Relaxed structures from a DFT study of the etch step (*O)3SiF + HF(g) + HF(g) → (*O)2SiF2 + *OH + HF(g) (HF breaking the Si-O back bond, with a second HF as the proton's relay) on α-cristobalite SiO2(101) with 4.9 F per nm²

They can include metastable forms, forms that only their symmetry keeps from distorting, and reference structures, such as a clean host or a free molecule. Many lattices were held, and may come from another functional. Learned potentials proposed many of the starting structures, and made any amorphous part.

A slab (10 F, 10 H, 56 O and 32 Si atoms), relaxed in r2SCAN+rVV10 with the first 40 atoms held:
108
Lattice="12.8567 0 0 -2.0524 12.6918 0 0 0 22.5" pbc="T T F"
H 7.08 2.814 6
H 3.353 5.987 6
H -0.375 9.16 6
H 8.755 12.333 6
H 1.73 0.184 6.474
H 10.859 3.357 6.474
H 7.132 6.53 6.474
H 3.405 9.703 6.474
O 5.86 1.102 7.332
O 2.133 4.275 7.332
O 11.262 7.448 7.332
O 7.535 10.621 7.332
Si 6.589 2.542 7.355
Si 2.862 5.715 7.355
Si -0.866 8.888 7.355
Si 8.264 12.061 7.355
Si 2.254 0.295 7.843
O 9.267 0.518 7.774
Si 11.383 3.467 7.843
O 5.539 3.691 7.774
Si 7.656 6.64 7.843
O 1.812 6.864 7.774
Si 3.929 9.813 7.843
O 10.941 10.037 7.774
O 0 2.816 7.898
O 9.129 5.989 7.898
O 5.402 9.162 7.898
O 1.675 12.335 7.898
Si 5.232 0.017 8.345
O 2.383 1.84 8.29
Si 1.505 3.19 8.345
O 11.512 5.013 8.29
Si 10.634 6.363 8.345
O 7.785 8.186 8.29
Si 6.907 9.536 8.345
O 4.058 11.358 8.29
O 7.806 2.577 8.414
O 4.078 5.75 8.414
O 0.351 8.923 8.414
O 9.481 12.096 8.414
Si 9.102 1.72 8.844
Si 5.375 4.892 8.847
Si 1.649 8.064 8.846
Si 10.779 11.238 8.845
O 10.41 2.67 8.87
O 6.681 5.846 8.866
O 2.953 9.021 8.867
O -0.773 12.193 8.868
O 5.262 0.654 9.829
O 1.544 3.823 9.831
O 10.672 6.995 9.832
O 6.947 10.171 9.832
O 8.893 1.124 10.335
O 5.164 4.303 10.332
O 1.449 7.471 10.332
O 10.576 10.643 10.33
Si 4.729 0.38 11.326
O 0.278 2.103 11.32
Si 1.008 3.547 11.328
O 9.42 5.251 11.309
Si 10.131 6.7 11.324
O 5.654 8.448 11.304
Si 6.402 9.878 11.321
O 1.946 11.631 11.335
O -0.047 4.694 11.742
O 9.072 7.845 11.743
O 5.356 11.034 11.742
Si 9.54 1.279 11.805
O 3.687 1.528 11.756
O 7.276 3.81 11.822
Si 5.8 4.454 11.815
Si 2.07 7.621 11.819
Si -1.657 10.786 11.816
O 11.011 0.627 11.857
O 3.541 6.961 11.875
O -0.181 10.135 11.865
O 5.947 6.009 12.233
O 2.217 9.175 12.237
O -1.512 12.338 12.241
Si 12.518 0.989 12.302
O 9.648 2.815 12.272
Si 8.765 4.164 12.309
Si 5.047 7.336 12.3
Si 1.322 10.508 12.307
O 5.975 0.428 12.353
O 2.223 3.591 12.385
O 11.349 6.76 12.38
O 7.618 9.915 12.381
O 8.607 0.445 12.85
Si 3.528 2.744 12.811
O 4.824 3.688 12.835
Si -0.209 5.905 12.8
O 1.095 6.846 12.838
Si 8.92 9.059 12.797
O 10.224 10.002 12.827
Si 5.193 12.247 12.787
F 12.527 1.548 13.772
F 8.805 4.774 13.755
F 5.079 7.918 13.762
F 1.338 11.066 13.778
F 3.307 2.163 14.249
F -0.422 5.321 14.239
F 8.711 8.487 14.24
F 4.998 11.697 14.242
F 7.114 2.515 14.446
H 9.059 0.783 14.523
H 7.799 2.218 15.017
F 9.153 1.237 15.342

A slab (10 F, 10 H, 56 O and 32 Si atoms), relaxed in r2SCAN+rVV10 with the first 40 atoms held:
108
Lattice="12.8567 0 0 -2.0524 12.6918 0 0 0 22.5" pbc="T T F"
H 7.08 2.814 6
H 3.353 5.987 6
H -0.375 9.16 6
H 8.755 12.333 6
H 1.73 0.184 6.474
H 10.859 3.357 6.474
H 7.132 6.53 6.474
H 3.405 9.703 6.474
O 5.86 1.102 7.332
O 2.133 4.275 7.332
O 11.262 7.448 7.332
O 7.535 10.621 7.332
Si 6.589 2.542 7.355
Si 2.862 5.715 7.355
Si -0.866 8.888 7.355
Si 8.264 12.061 7.355
Si 2.254 0.295 7.843
O 9.267 0.518 7.774
Si 11.383 3.467 7.843
O 5.539 3.691 7.774
Si 7.656 6.64 7.843
O 1.812 6.864 7.774
Si 3.929 9.813 7.843
O 10.941 10.037 7.774
O 0 2.816 7.898
O 9.129 5.989 7.898
O 5.402 9.162 7.898
O 1.675 12.335 7.898
Si 5.232 0.017 8.345
O 2.383 1.84 8.29
Si 1.505 3.19 8.345
O 11.512 5.013 8.29
Si 10.634 6.363 8.345
O 7.785 8.186 8.29
Si 6.907 9.536 8.345
O 4.058 11.358 8.29
O 7.806 2.577 8.414
O 4.078 5.75 8.414
O 0.351 8.923 8.414
O 9.481 12.096 8.414
Si 9.102 1.717 8.842
Si 5.377 4.892 8.845
Si 1.647 8.06 8.845
Si 10.773 11.237 8.844
O 10.407 2.672 8.865
O 6.68 5.849 8.866
O 2.951 9.02 8.869
O -0.773 12.186 8.869
O 1.558 3.843 9.822
O 10.708 7.026 9.816
O 6.941 10.163 9.841
O 5.269 0.613 9.855
O 8.902 1.11 10.323
O 5.191 4.293 10.332
O 1.45 7.418 10.311
O 10.506 10.657 10.325
O 9.337 5.349 11.233
Si 4.704 0.362 11.349
O 0.375 2.075 11.304
Si 1.036 3.545 11.317
Si 10.143 6.743 11.297
O 5.66 8.499 11.377
Si 6.445 9.913 11.355
O 1.887 11.63 11.362
O 3.694 1.561 11.73
O -0.067 4.641 11.741
O 9.12 7.908 11.721
O -0.216 10.086 11.715
O 11.063 0.655 11.787
Si 9.604 1.351 11.751
Si 5.83 4.459 11.81
Si 2.053 7.581 11.802
Si -1.664 10.78 11.783
O 5.488 11.118 11.818
O 7.302 3.796 11.866
O 3.548 6.973 11.872
O 9.796 2.929 12.059
Si 8.82 4.195 12.223
O 5.962 6.02 12.209
O 2.124 9.132 12.205
O -1.476 12.322 12.225
Si 12.563 0.979 12.27
Si 5.05 7.342 12.316
Si 1.245 10.47 12.281
O 2.257 3.64 12.37
O 11.342 6.717 12.375
O 7.667 9.933 12.406
O 5.888 0.354 12.463
Si 3.545 2.769 12.791
O 4.862 3.69 12.843
Si -0.218 5.858 12.793
O 1.101 6.774 12.82
Si 8.965 9.081 12.812
O 8.632 0.705 12.866
O 10.265 10.022 12.861
Si 4.694 11.804 13.03
F 3.649 10.703 13.496
F 12.549 1.542 13.741
F 8.901 4.719 13.707
H 8.933 0.807 13.789
F 5.074 7.853 13.806
F 1.055 10.989 13.755
F 3.319 2.184 14.23
F -0.436 5.287 14.237
F 8.757 8.469 14.242
F 5.374 12.017 14.451
F 9.364 0.807 15.473
H 8.711 0.189 15.709

A slab (10 F, 10 H, 56 O and 32 Si atoms), relaxed in r2SCAN+rVV10 with the first 40 atoms held:
108
Lattice="12.8567 0 0 -2.0524 12.6918 0 0 0 22.5" pbc="T T F"
H 7.08 2.814 6
H 3.353 5.987 6
H -0.375 9.16 6
H 8.755 12.333 6
H 1.73 0.184 6.474
H 10.859 3.357 6.474
H 7.132 6.53 6.474
H 3.405 9.703 6.474
O 5.86 1.102 7.332
O 2.133 4.275 7.332
O 11.262 7.448 7.332
O 7.535 10.621 7.332
Si 6.589 2.542 7.355
Si 2.862 5.715 7.355
Si -0.866 8.888 7.355
Si 8.264 12.061 7.355
Si 2.254 0.295 7.843
O 9.267 0.518 7.774
Si 11.383 3.467 7.843
O 5.539 3.691 7.774
Si 7.656 6.64 7.843
O 1.812 6.864 7.774
Si 3.929 9.813 7.843
O 10.941 10.037 7.774
O 0 2.816 7.898
O 9.129 5.989 7.898
O 5.402 9.162 7.898
O 1.675 12.335 7.898
Si 5.232 0.017 8.345
O 2.383 1.84 8.29
Si 1.505 3.19 8.345
O 11.512 5.013 8.29
Si 10.634 6.363 8.345
O 7.785 8.186 8.29
Si 6.907 9.536 8.345
O 4.058 11.358 8.29
O 7.806 2.577 8.414
O 4.078 5.75 8.414
O 0.351 8.923 8.414
O 9.481 12.096 8.414
Si 9.104 1.719 8.844
Si 5.377 4.892 8.846
Si 1.649 8.065 8.845
Si 10.779 11.238 8.847
O 10.409 2.673 8.868
O 6.68 5.847 8.868
O 2.954 9.021 8.868
O -0.772 12.192 8.867
O 5.275 0.646 9.835
O 1.54 3.811 9.836
O 10.66 6.995 9.833
O 6.937 10.165 9.834
O 8.89 1.127 10.33
O 5.176 4.292 10.33
O 1.45 7.462 10.327
O 10.579 10.645 10.331
Si 4.735 0.34 11.323
O 0.323 2.037 11.32
Si 1.011 3.496 11.33
O 9.411 5.228 11.286
Si 10.123 6.68 11.324
O 5.68 8.408 11.303
Si 6.42 9.844 11.326
O 1.981 11.579 11.306
O 11.022 0.615 11.801
Si 9.551 1.26 11.801
O 3.68 1.473 11.764
Si 5.806 4.42 11.815
O -0.056 4.627 11.761
Si 2.074 7.586 11.814
O 9.049 7.791 11.779
O -0.158 10.121 11.834
Si -1.645 10.753 11.819
O 5.355 10.979 11.776
O 7.28 3.763 11.856
O 3.55 6.931 11.858
Si 12.512 0.949 12.313
O 9.675 2.801 12.26
Si 8.784 4.138 12.291
O 5.944 5.968 12.257
Si 5.053 7.304 12.295
O 2.224 9.134 12.255
Si 1.34 10.477 12.292
O -1.524 12.292 12.287
O 5.962 0.381 12.381
O 2.241 3.565 12.375
O 11.352 6.712 12.37
O 7.641 9.891 12.371
O 8.582 0.462 12.819
Si 3.528 2.701 12.804
O 4.845 3.623 12.83
Si -0.209 5.858 12.797
O 1.102 6.791 12.819
Si 8.933 9.033 12.815
O 10.286 9.889 12.801
Si 5.221 12.235 12.766
F 8.799 4.731 13.749
F 12.509 1.572 13.755
F 5.068 7.895 13.755
F 1.364 11.058 13.755
F -0.419 5.301 14.247
F 3.315 2.134 14.25
F 8.699 8.482 14.264
F 5.032 11.698 14.257
F 8.923 11.772 14.358
H 8.276 11.949 15.018
H 6.196 11.943 15.496
F 6.966 12.139 15.993

A slab (10 F, 10 H, 56 O and 32 Si atoms), relaxed in r2SCAN+rVV10 with the first 40 atoms held:
108
Lattice="12.8567 0 0 -2.0524 12.6918 0 0 0 22.5" pbc="T T F"
H 7.08 2.814 6
H 3.353 5.987 6
H -0.375 9.16 6
H 8.755 12.333 6
H 1.73 0.184 6.474
H 10.859 3.357 6.474
H 7.132 6.53 6.474
H 3.405 9.703 6.474
O 5.86 1.102 7.332
O 2.133 4.275 7.332
O 11.262 7.448 7.332
O 7.535 10.621 7.332
Si 6.589 2.542 7.355
Si 2.862 5.715 7.355
Si -0.866 8.888 7.355
Si 8.264 12.061 7.355
Si 2.254 0.295 7.843
O 9.267 0.518 7.774
Si 11.383 3.467 7.843
O 5.539 3.691 7.774
Si 7.656 6.64 7.843
O 1.812 6.864 7.774
Si 3.929 9.813 7.843
O 10.941 10.037 7.774
O 0 2.816 7.898
O 9.129 5.989 7.898
O 5.402 9.162 7.898
O 1.675 12.335 7.898
Si 5.232 0.017 8.345
O 2.383 1.84 8.29
Si 1.505 3.19 8.345
O 11.512 5.013 8.29
Si 10.634 6.363 8.345
O 7.785 8.186 8.29
Si 6.907 9.536 8.345
O 4.058 11.358 8.29
O 7.806 2.577 8.414
O 4.078 5.75 8.414
O 0.351 8.923 8.414
O 9.481 12.096 8.414
Si 9.104 1.72 8.846
Si 5.376 4.891 8.847
Si 1.649 8.064 8.845
Si 10.779 11.238 8.846
O 10.41 2.673 8.867
O 6.681 5.847 8.867
O 2.953 9.02 8.868
O -0.773 12.193 8.868
O 5.263 0.646 9.833
O 1.546 3.818 9.835
O 10.666 6.984 9.837
O 6.932 10.168 9.835
O 8.9 1.126 10.331
O 5.168 4.299 10.331
O 1.445 7.464 10.328
O 10.582 10.637 10.33
Si 4.718 0.339 11.318
O 0.292 2.066 11.301
Si 1.009 3.514 11.326
O 9.434 5.212 11.313
Si 10.134 6.666 11.329
O 5.683 8.387 11.276
Si 6.398 9.834 11.321
O 1.939 11.587 11.296
O 11.016 0.603 11.841
Si 9.535 1.242 11.816
O 3.669 1.475 11.762
O 7.281 3.781 11.823
Si 5.805 4.421 11.816
O -0.05 4.651 11.755
Si 2.073 7.593 11.813
O 9.07 7.802 11.761
Si -1.657 10.766 11.819
O 5.315 10.942 11.786
O 3.545 6.935 11.858
O -0.183 10.11 11.879
O 2.217 9.144 12.246
Si 12.516 0.966 12.293
O 9.648 2.778 12.291
Si 8.772 4.128 12.315
O 5.94 5.968 12.267
Si 5.052 7.303 12.289
Si 1.327 10.48 12.294
O -1.512 12.313 12.259
O 5.951 0.365 12.363
O 2.222 3.552 12.388
O 11.359 6.73 12.379
O 7.616 9.877 12.376
O 8.597 0.376 12.798
Si 3.525 2.701 12.807
O 4.826 3.637 12.821
Si -0.204 5.871 12.802
O 1.106 6.806 12.829
Si 8.919 9.028 12.799
O 10.222 9.971 12.821
Si 5.198 12.211 12.769
F 5.069 7.921 13.738
F 12.529 1.549 13.755
F 8.791 4.751 13.757
F 1.376 11.064 13.757
F -0.413 5.303 14.248
F 3.322 2.129 14.253
F 8.709 8.474 14.251
F 4.96 11.685 14.255
F 7.11 2.376 14.39
H 6.722 1.917 15.113
H 4.309 12.621 15.597
F 6.12 0.697 16.073

A slab (10 F, 10 H, 56 O and 32 Si atoms), relaxed in r2SCAN+rVV10 with the first 40 atoms held:
108
Lattice="12.8567 0 0 -2.0524 12.6918 0 0 0 22.5" pbc="T T F"
H 7.08 2.814 6
H 3.353 5.987 6
H -0.375 9.16 6
H 8.755 12.333 6
H 1.73 0.184 6.474
H 10.859 3.357 6.474
H 7.132 6.53 6.474
H 3.405 9.703 6.474
O 5.86 1.102 7.332
O 2.133 4.275 7.332
O 11.262 7.448 7.332
O 7.535 10.621 7.332
Si 6.589 2.542 7.355
Si 2.862 5.715 7.355
Si -0.866 8.888 7.355
Si 8.264 12.061 7.355
Si 2.254 0.295 7.843
O 9.267 0.518 7.774
Si 11.383 3.467 7.843
O 5.539 3.691 7.774
Si 7.656 6.64 7.843
O 1.812 6.864 7.774
Si 3.929 9.813 7.843
O 10.941 10.037 7.774
O 0 2.816 7.898
O 9.129 5.989 7.898
O 5.402 9.162 7.898
O 1.675 12.335 7.898
Si 5.232 0.017 8.345
O 2.383 1.84 8.29
Si 1.505 3.19 8.345
O 11.512 5.013 8.29
Si 10.634 6.363 8.345
O 7.785 8.186 8.29
Si 6.907 9.536 8.345
O 4.058 11.358 8.29
O 7.806 2.577 8.414
O 4.078 5.75 8.414
O 0.351 8.923 8.414
O 9.481 12.096 8.414
Si 9.103 1.719 8.847
Si 5.377 4.892 8.847
Si 1.649 8.065 8.844
Si 10.78 11.238 8.846
O 10.409 2.673 8.867
O 6.681 5.847 8.867
O 2.953 9.021 8.868
O -0.773 12.193 8.867
O 5.263 0.649 9.831
O 1.536 3.816 9.835
O 10.662 6.987 9.836
O 6.942 10.166 9.833
O 8.894 1.127 10.332
O 5.169 4.301 10.331
O 1.439 7.479 10.332
O 10.588 10.644 10.334
Si 4.68 0.375 11.306
O 0.199 2.123 11.308
Si 0.962 3.548 11.32
O 9.345 5.283 11.321
Si 10.093 6.715 11.323
O 5.607 8.464 11.294
Si 6.361 9.896 11.314
O 1.843 11.647 11.278
O 3.652 1.547 11.71
O -0.069 4.724 11.716
O 9.055 7.885 11.719
O 5.323 11.061 11.707
Si 9.484 1.28 11.831
Si 5.767 4.462 11.828
Si 2.041 7.635 11.824
Si -1.699 10.813 11.838
O 10.956 0.619 11.909
O 7.233 3.797 11.903
O 3.507 6.973 11.905
O -0.231 10.146 11.965
O 9.634 2.834 12.245
O 5.916 6.021 12.231
O 2.187 9.197 12.232
O -1.545 12.369 12.242
Si 12.463 1.01 12.311
Si 8.741 4.17 12.322
Si 5.021 7.353 12.302
Si 1.293 10.526 12.286
O 5.861 0.352 12.394
O 2.161 3.571 12.399
O 11.301 6.757 12.394
O 7.559 9.915 12.394
O 8.496 0.501 12.829
Si 3.485 2.74 12.79
O 4.761 3.71 12.831
Si -0.243 5.915 12.793
O 1.047 6.878 12.837
Si 8.874 9.078 12.793
O 10.16 10.046 12.837
Si 5.148 12.247 12.8
F 12.518 1.584 13.774
F 8.792 4.75 13.781
F 5.069 7.935 13.763
F 1.405 11.124 13.762
F 3.286 2.113 14.215
F -0.434 5.311 14.226
F 8.684 8.474 14.227
F 4.946 11.588 14.21
F 6.442 1.662 14.809
H 2.218 12.113 15.059
H 5.803 1.102 15.206
F 2.606 12.652 15.713

A slab (10 F, 10 H, 56 O and 32 Si atoms), relaxed in r2SCAN+rVV10 with the first 40 atoms held:
108
Lattice="12.8567 0 0 -2.0524 12.6918 0 0 0 22.5" pbc="T T F"
H 7.08 2.814 6
H 3.353 5.987 6
H -0.375 9.16 6
H 8.755 12.333 6
H 1.73 0.184 6.474
H 10.859 3.357 6.474
H 7.132 6.53 6.474
H 3.405 9.703 6.474
O 5.86 1.102 7.332
O 2.133 4.275 7.332
O 11.262 7.448 7.332
O 7.535 10.621 7.332
Si 6.589 2.542 7.355
Si 2.862 5.715 7.355
Si -0.866 8.888 7.355
Si 8.264 12.061 7.355
Si 2.254 0.295 7.843
O 9.267 0.518 7.774
Si 11.383 3.467 7.843
O 5.539 3.691 7.774
Si 7.656 6.64 7.843
O 1.812 6.864 7.774
Si 3.929 9.813 7.843
O 10.941 10.037 7.774
O 0 2.816 7.898
O 9.129 5.989 7.898
O 5.402 9.162 7.898
O 1.675 12.335 7.898
Si 5.232 0.017 8.345
O 2.383 1.84 8.29
Si 1.505 3.19 8.345
O 11.512 5.013 8.29
Si 10.634 6.363 8.345
O 7.785 8.186 8.29
Si 6.907 9.536 8.345
O 4.058 11.358 8.29
O 7.806 2.577 8.414
O 4.078 5.75 8.414
O 0.351 8.923 8.414
O 9.481 12.096 8.414
Si 9.104 1.721 8.845
Si 5.376 4.891 8.848
Si 1.649 8.064 8.845
Si 10.779 11.237 8.845
O 10.41 2.672 8.868
O 6.681 5.847 8.866
O 2.953 9.021 8.868
O -0.773 12.193 8.868
O 5.262 0.647 9.833
O 1.545 3.818 9.834
O 10.67 6.987 9.835
O 6.933 10.169 9.836
O 8.901 1.126 10.331
O 5.17 4.301 10.333
O 1.447 7.466 10.33
O 10.578 10.636 10.328
Si 4.719 0.345 11.32
O 0.298 2.073 11.315
Si 1.014 3.521 11.329
O 9.432 5.217 11.304
Si 10.134 6.67 11.325
O 5.678 8.395 11.28
Si 6.399 9.838 11.322
O 1.934 11.596 11.302
O 11.019 0.607 11.84
Si 9.54 1.25 11.812
O 3.674 1.486 11.763
O 7.285 3.789 11.827
Si 5.807 4.426 11.819
O -0.046 4.66 11.753
Si 2.072 7.601 11.816
O 9.07 7.807 11.755
Si -1.659 10.766 11.816
O 5.32 10.951 11.785
O 3.543 6.941 11.865
O -0.185 10.108 11.869
O 2.217 9.153 12.244
Si 12.519 0.967 12.297
O 9.657 2.786 12.284
Si 8.778 4.134 12.313
O 5.94 5.974 12.266
Si 5.05 7.308 12.292
Si 1.32 10.485 12.294
O -1.511 12.313 12.254
O 5.952 0.368 12.363
O 2.233 3.568 12.383
O 11.354 6.733 12.38
O 7.616 9.88 12.379
O 8.6 0.391 12.8
Si 3.53 2.711 12.809
O 4.835 3.64 12.828
Si -0.205 5.879 12.802
O 1.101 6.818 12.832
Si 8.92 9.029 12.798
O 10.223 9.973 12.822
Si 5.202 12.221 12.768
F 5.073 7.923 13.743
F 12.526 1.538 13.763
F 8.814 4.768 13.751
F 1.354 11.065 13.759
F -0.414 5.306 14.247
F 8.711 8.472 14.248
F 3.31 2.139 14.253
F 4.995 11.7 14.261
F 7.198 2.412 14.369
H 7.469 1.934 15.132
H 5.477 12.621 15.679
F 7.801 0.673 16.179

A slab (9 F, 9 H, 56 O and 32 Si atoms), relaxed in r2SCAN+rVV10 with the first 40 atoms held:
106
Lattice="12.8567 0 0 -2.0524 12.6918 0 0 0 22.5" pbc="T T F"
H 7.08 2.814 6
H 3.353 5.987 6
H -0.375 9.16 6
H 8.755 12.333 6
H 1.73 0.184 6.474
H 10.859 3.357 6.474
H 7.132 6.53 6.474
H 3.405 9.703 6.474
O 5.86 1.102 7.332
O 2.133 4.275 7.332
O 11.262 7.448 7.332
O 7.535 10.621 7.332
Si 6.589 2.542 7.355
Si 2.862 5.715 7.355
Si -0.866 8.888 7.355
Si 8.264 12.061 7.355
Si 2.254 0.295 7.843
O 9.267 0.518 7.774
Si 11.383 3.467 7.843
O 5.539 3.691 7.774
Si 7.656 6.64 7.843
O 1.812 6.864 7.774
Si 3.929 9.813 7.843
O 10.941 10.037 7.774
O 0 2.816 7.898
O 9.129 5.989 7.898
O 5.402 9.162 7.898
O 1.675 12.335 7.898
Si 5.232 0.017 8.345
O 2.383 1.84 8.29
Si 1.505 3.19 8.345
O 11.512 5.013 8.29
Si 10.634 6.363 8.345
O 7.785 8.186 8.29
Si 6.907 9.536 8.345
O 4.058 11.358 8.29
O 7.806 2.577 8.414
O 4.078 5.75 8.414
O 0.351 8.923 8.414
O 9.481 12.096 8.414
Si 9.102 1.717 8.847
Si 5.377 4.894 8.846
Si 1.649 8.066 8.846
Si 10.78 11.238 8.847
O 10.407 2.669 8.87
O 6.681 5.847 8.866
O 2.953 9.021 8.865
O -0.772 12.194 8.865
O 5.289 0.624 9.845
O 1.523 3.832 9.828
O 10.651 7.011 9.826
O 6.986 10.146 9.83
O 8.869 1.105 10.331
O 5.178 4.304 10.331
O 1.443 7.482 10.334
O 10.59 10.659 10.338
H 5.372 11.895 10.87
Si 4.665 0.482 11.331
O 0.11 2.21 11.307
Si 0.905 3.617 11.303
O 9.213 5.435 11.324
Si 10.04 6.826 11.308
Si 6.325 9.965 11.295
O 5.57 8.539 11.388
O 1.893 11.738 11.433
O 5.235 11.152 11.471
O 3.581 1.658 11.585
O -0.11 4.82 11.654
O 9.046 8.046 11.661
Si 9.462 1.375 11.821
Si 5.737 4.498 11.838
Si 2.016 7.68 11.835
Si -1.7 10.883 11.839
O 10.907 0.672 11.949
O 3.479 7.009 11.949
O 7.201 3.825 11.97
O -0.229 10.235 11.975
O 9.654 2.959 12.082
O 5.889 6.059 12.219
O 2.166 9.241 12.214
O -1.566 12.454 12.191
Si 12.424 1.074 12.311
Si 8.721 4.253 12.297
O 5.836 0.694 12.408
O 2.089 3.637 12.402
O 11.238 6.823 12.391
Si 4.992 7.389 12.352
O 7.504 10.043 12.397
Si 1.294 10.58 12.377
Si 3.418 2.791 12.733
O 4.703 3.754 12.822
Si -0.295 5.982 12.764
O 0.993 6.943 12.837
Si 8.833 9.208 12.768
O 10.125 10.167 12.847
O 8.454 0.727 12.885
Si 6.986 0.58 13.516
F 12.502 1.63 13.78
F 8.845 4.744 13.784
F 5.049 7.9 13.837
F 1.359 11.074 13.868
F 3.249 2.092 14.128
F -0.491 5.332 14.177
F 8.638 8.553 14.179
F 4.828 11.925 14.305
F 6.777 1.757 14.535

A slab (9 F, 9 H, 56 O and 32 Si atoms), relaxed in r2SCAN+rVV10 with the first 40 atoms held:
106
Lattice="12.8567 0 0 -2.0524 12.6918 0 0 0 22.5" pbc="T T F"
H 7.08 2.814 6
H 3.353 5.987 6
H -0.375 9.16 6
H 8.755 12.333 6
H 1.73 0.184 6.474
H 10.859 3.357 6.474
H 7.132 6.53 6.474
H 3.405 9.703 6.474
O 5.86 1.102 7.332
O 2.133 4.275 7.332
O 11.262 7.448 7.332
O 7.535 10.621 7.332
Si 6.589 2.542 7.355
Si 2.862 5.715 7.355
Si -0.866 8.888 7.355
Si 8.264 12.061 7.355
Si 2.254 0.295 7.843
O 9.267 0.518 7.774
Si 11.383 3.467 7.843
O 5.539 3.691 7.774
Si 7.656 6.64 7.843
O 1.812 6.864 7.774
Si 3.929 9.813 7.843
O 10.941 10.037 7.774
O 0 2.816 7.898
O 9.129 5.989 7.898
O 5.402 9.162 7.898
O 1.675 12.335 7.898
Si 5.232 0.017 8.345
O 2.383 1.84 8.29
Si 1.505 3.19 8.345
O 11.512 5.013 8.29
Si 10.634 6.363 8.345
O 7.785 8.186 8.29
Si 6.907 9.536 8.345
O 4.058 11.358 8.29
O 7.806 2.577 8.414
O 4.078 5.75 8.414
O 0.351 8.923 8.414
O 9.481 12.096 8.414
Si 9.104 1.718 8.84
Si 5.377 4.892 8.846
Si 1.647 8.06 8.846
Si 10.772 11.237 8.843
O 10.408 2.674 8.865
O 6.68 5.848 8.866
O 2.95 9.02 8.869
O -0.774 12.187 8.869
O 1.561 3.849 9.819
O 10.708 7.028 9.816
O 6.928 10.167 9.841
O 5.267 0.6 9.861
O 8.916 1.116 10.324
O 5.193 4.286 10.331
O 1.452 7.413 10.311
O 10.501 10.655 10.322
O 9.334 5.354 11.229
O 0.404 2.068 11.3
Si 1.053 3.545 11.317
Si 10.145 6.745 11.297
O 1.868 11.606 11.35
Si 4.694 0.334 11.35
O 5.683 8.455 11.353
Si 6.428 9.891 11.351
Si 9.634 1.359 11.745
O 3.686 1.534 11.733
O -0.061 4.627 11.748
O 9.125 7.912 11.724
O -0.231 10.053 11.714
O 11.089 0.659 11.784
Si 5.837 4.435 11.808
Si 2.056 7.571 11.803
Si -1.669 10.77 11.78
O 5.425 11.052 11.831
O 7.314 3.78 11.852
O 3.552 6.962 11.869
O 9.818 2.937 12.053
Si 8.827 4.193 12.215
O 5.96 5.991 12.224
O 2.121 9.121 12.209
O -1.455 12.312 12.214
Si 12.593 0.972 12.263
Si 5.057 7.321 12.31
Si 1.229 10.45 12.277
O 2.278 3.64 12.363
O 11.346 6.709 12.371
O 7.652 9.932 12.398
O 5.866 0.302 12.476
O 8.652 0.702 12.842
Si 3.552 2.748 12.79
O 4.883 3.647 12.839
Si -0.216 5.849 12.794
O 1.105 6.761 12.82
Si 8.952 9.086 12.812
O 10.246 10.037 12.861
Si 4.652 11.743 13.057
F 3.61 10.669 13.575
F 12.576 1.528 13.738
F 8.902 4.712 13.701
F 1.028 10.98 13.744
H 8.931 0.649 13.76
F 5.083 7.853 13.791
F 3.309 2.173 14.229
F -0.44 5.281 14.239
F 8.744 8.475 14.241
F 5.418 12.003 14.412
